Relaxed structures: P2/c GdTaO4(001) on Cm AlGa3N4(010) [wurtzite (11-20)]

2 cells of GdTaO4(001) on 1 of AlGa3N4(010), with [010] along [001]; the film is strained by +0.2% and −0.1% in the plane and +0.1% along its normal. The learned potential PET-MAD placed the film on the substrate, for up to three pairs of terminations. DFT then relaxed up to 6 Å on each side of the interface, with the rest of the substrate held and the rest of the film rigid, and the same atoms of each slab alone.

The interface (12 Al, 36 Ga, 14 Gd, 48 N, 56 O and 14 Ta atoms), relaxed in r2SCAN+rVV10:
180
Lattice="5.4754 0 0 0.0009 10.2742 0 0 0 50.4" pbc="T T F"
N 0.877 0.645 6.997
N 0.904 5.853 7.039
N 2.756 3.216 7.105
N 2.712 8.364 7.053
Ga 2.538 5.029 7.246
Ga 2.558 10.172 7.249
Ga 1.083 2.449 7.261
Al 1.093 7.612 7.28
Ga 5.45 0.002 8.565
N 3.646 0.691 8.605
Al 3.665 2.589 8.598
N 5.436 3.203 8.616
Ga 5.462 5.155 8.566
N 3.65 5.781 8.607
Ga 3.67 7.72 8.576
N 0.036 8.324 8.63
Ga 2.737 0.014 10.223
N 0.9 0.633 10.186
Ga 0.919 2.582 10.223
N 2.783 3.173 10.204
Ga 2.731 5.136 10.216
N 0.909 5.814 10.191
Al 0.922 7.716 10.223
N 2.714 8.336 10.199
N 3.658 0.689 11.779
Al 3.653 2.587 11.779
N 5.441 3.205 11.779
Ga 0.01 5.158 11.779
N 3.652 5.774 11.779
Ga 3.652 7.718 11.779
N 0.042 8.312 11.779
Ga 0.001 10.273 11.779
Ga 2.747 0.021 13.36
N 0.914 0.637 13.36
Ga 0.914 2.581 13.36
N 2.779 3.175 13.36
Ga 2.738 5.136 13.36
N 0.921 5.827 13.36
Al 0.916 7.724 13.36
N 2.704 8.342 13.36
N 3.658 0.689 14.941
Al 3.653 2.587 14.941
N 5.441 3.205 14.941
Ga 0.01 5.158 14.941
N 3.652 5.774 14.941
Ga 3.652 7.718 14.941
N 0.042 8.312 14.941
Ga 0.001 10.273 14.941
Ga 2.747 0.021 16.522
N 0.914 0.637 16.522
Ga 0.914 2.581 16.522
N 2.779 3.175 16.522
Ga 2.738 5.136 16.522
N 0.921 5.827 16.522
Al 0.916 7.724 16.522
N 2.704 8.342 16.522
N 3.658 0.689 18.102
Al 3.653 2.587 18.102
N 5.441 3.205 18.102
Ga 0.01 5.158 18.102
N 3.652 5.774 18.102
Ga 3.652 7.718 18.102
N 0.042 8.312 18.102
Ga 0.001 10.273 18.102
Ga 2.748 0.025 19.689
N 0.917 0.642 19.67
Ga 0.911 2.584 19.682
N 2.771 3.18 19.672
Ga 2.74 5.138 19.693
N 0.924 5.826 19.673
Al 0.925 7.724 19.671
N 2.712 8.346 19.678
Ga 5.474 0 21.236
Al 3.642 2.59 21.247
Ga 0.002 5.152 21.234
Ga 3.672 7.724 21.241
N 0.054 8.316 21.24
N 3.654 0.686 21.282
N 5.429 3.207 21.253
N 3.643 5.779 21.295
N 0.91 0.656 22.801
N 2.742 3.184 22.8
N 0.909 5.822 22.809
Al 0.946 7.722 22.823
N 2.722 8.358 22.823
Ga 2.736 0.043 22.887
Ga 0.883 2.592 22.864
Ga 2.719 5.137 22.895
Ga 5.415 5.099 24.301
Ga 3.748 7.72 24.296
N 0.092 8.328 24.343
Ga 5.435 10.237 24.307
Al 3.627 2.61 24.355
N 5.39 3.2 24.425
N 3.638 0.709 24.51
N 3.615 5.795 24.546
O 1.132 0.524 25.696
O 2.767 3.416 25.693
O 1.036 5.744 25.708
O 3.424 8.631 25.923
Ta 2.839 0.087 26.468
Ta 2.694 5.229 26.479
Gd 0.562 2.6 26.664
Gd 0.265 7.757 26.69
O 4.145 1.243 27.196
O 4.04 6.304 27.267
O 1.97 9.051 27.841
O 2.132 3.97 27.957
O 1.528 6.325 28.045
O 1.662 1.174 28.062
O 5.006 3.773 28.323
O 4.9 8.953 28.428
Gd 3.311 2.352 29.189
Ta 0.746 4.915 29.229
Gd 3.222 7.492 29.195
Ta 0.776 10.048 29.208
O 5.035 1.016 29.945
O 4.983 6.119 29.969
O 1.407 3.612 30.524
O 1.423 8.735 30.49
O 2.152 0.815 30.612
O 2.136 5.964 30.619
O 4.03 3.407 31.097
O 4.03 8.544 31.097
Gd 0.336 2.029 31.869
Ta 2.861 4.645 31.876
Gd 0.336 7.166 31.869
Ta 2.861 9.782 31.876
O 4.104 0.655 32.659
O 4.104 5.792 32.659
O 2.108 3.279 33.147
O 2.108 8.416 33.147
O 1.486 0.506 33.232
O 1.486 5.643 33.232
O 4.965 3.132 33.723
O 4.966 8.269 33.723
Gd 3.257 1.758 34.514
Ta 0.736 4.278 34.503
Gd 3.257 6.895 34.514
Ta 0.737 9.415 34.503
O 5.04 0.377 35.285
O 5.04 5.514 35.285
O 1.416 2.973 35.8
O 1.416 8.111 35.8
O 2.182 0.194 35.874
O 2.183 5.331 35.874
O 4.03 2.788 36.391
O 4.03 7.925 36.391
Gd 0.336 1.411 37.163
Ta 2.861 4.027 37.171
Gd 0.336 6.548 37.163
Ta 2.861 9.164 37.171
O 4.104 0.036 37.953
O 4.104 5.173 37.953
O 2.088 2.666 38.376
O 2.088 7.803 38.376
O 1.491 5.044 38.564
O 1.492 10.181 38.564
O 4.938 2.534 38.987
O 4.938 7.671 38.987
Gd 3.24 1.139 39.8
Ta 0.702 3.675 39.777
Gd 3.24 6.276 39.8
Ta 0.703 8.813 39.777
O 4.966 4.873 40.6
O 4.967 10.01 40.6
O 1.519 2.335 40.878
O 1.519 7.472 40.878
O 2.059 4.804 41.335
O 2.059 9.941 41.335
O 4.153 2.154 41.683
O 4.153 7.291 41.683
Gd 0.361 0.94 42.371
Ta 3.017 3.483 42.431
Gd 0.362 6.077 42.371
Ta 3.018 8.62 42.431
O 4.218 4.586 43.289
O 4.218 9.723 43.289
O 1.804 2.581 43.477
O 1.805 7.718 43.477

The strained slab of P2/c GdTaO4(001) alone (14 Gd, 56 O and 14 Ta atoms), relaxed in r2SCAN+rVV10:
84
Lattice="5.4754 0 0 0.0009 10.2742 0 0 0 32" pbc="T T F"
O 1.763 0.879 6.996
O 1.764 6.016 6.996
O 4.135 4.033 7.189
O 4.135 9.17 7.19
Ta 2.966 0.014 8.07
Gd 0.33 2.555 8.054
Ta 2.967 5.151 8.07
Gd 0.33 7.692 8.054
O 4.128 1.335 8.788
O 4.129 6.472 8.788
O 2.013 3.818 9.165
O 2.013 8.955 9.165
O 1.503 1.14 9.599
O 1.504 6.277 9.599
O 4.923 3.775 9.863
O 4.923 8.912 9.863
Gd 3.206 2.366 10.697
Ta 0.679 4.931 10.702
Gd 3.206 7.503 10.697
Ta 0.679 10.068 10.702
O 4.924 0.936 11.506
O 4.924 6.073 11.506
O 1.438 3.6 11.93
O 1.438 8.737 11.93
O 2.093 0.835 12.129
O 2.094 5.972 12.129
O 4.02 3.425 12.581
O 4.021 8.562 12.581
Gd 0.326 2.048 13.353
Ta 2.851 4.664 13.361
Gd 0.326 7.185 13.353
Ta 2.852 9.801 13.361
O 4.094 0.673 14.143
O 4.095 5.811 14.143
O 2.098 3.298 14.632
O 2.098 8.435 14.632
O 1.476 0.524 14.716
O 1.476 5.662 14.716
O 4.956 3.151 15.207
O 4.956 8.288 15.207
Gd 3.247 1.776 15.998
Ta 0.727 4.296 15.988
Gd 3.247 6.914 15.998
Ta 0.727 9.434 15.988
O 5.03 0.396 16.77
O 5.031 5.533 16.77
O 1.406 2.992 17.284
O 1.407 8.129 17.284
O 2.173 0.212 17.358
O 2.173 5.35 17.358
O 4.02 2.807 17.875
O 4.021 7.944 17.875
Gd 0.326 1.43 18.647
Gd 0.327 6.567 18.647
Ta 2.851 4.045 18.655
Ta 2.851 9.182 18.655
O 4.094 0.055 19.437
O 4.095 5.192 19.437
O 2.078 2.685 19.86
O 2.079 7.822 19.86
O 1.481 5.063 20.048
O 1.482 10.2 20.048
O 4.928 2.552 20.471
O 4.928 7.689 20.471
Gd 3.23 1.157 21.285
Ta 0.692 3.694 21.262
Gd 3.231 6.295 21.285
Ta 0.693 8.831 21.262
O 4.957 4.892 22.084
O 4.957 10.029 22.084
O 1.509 2.354 22.362
O 1.51 7.491 22.362
O 2.049 4.822 22.819
O 2.049 9.959 22.819
O 4.143 2.173 23.168
O 4.143 7.31 23.168
Gd 0.352 0.959 23.855
Ta 3.007 3.501 23.915
Gd 0.352 6.096 23.855
Ta 3.008 8.638 23.915
O 4.208 4.605 24.773
O 4.209 9.742 24.773
O 1.794 2.6 24.961
O 1.795 7.737 24.961
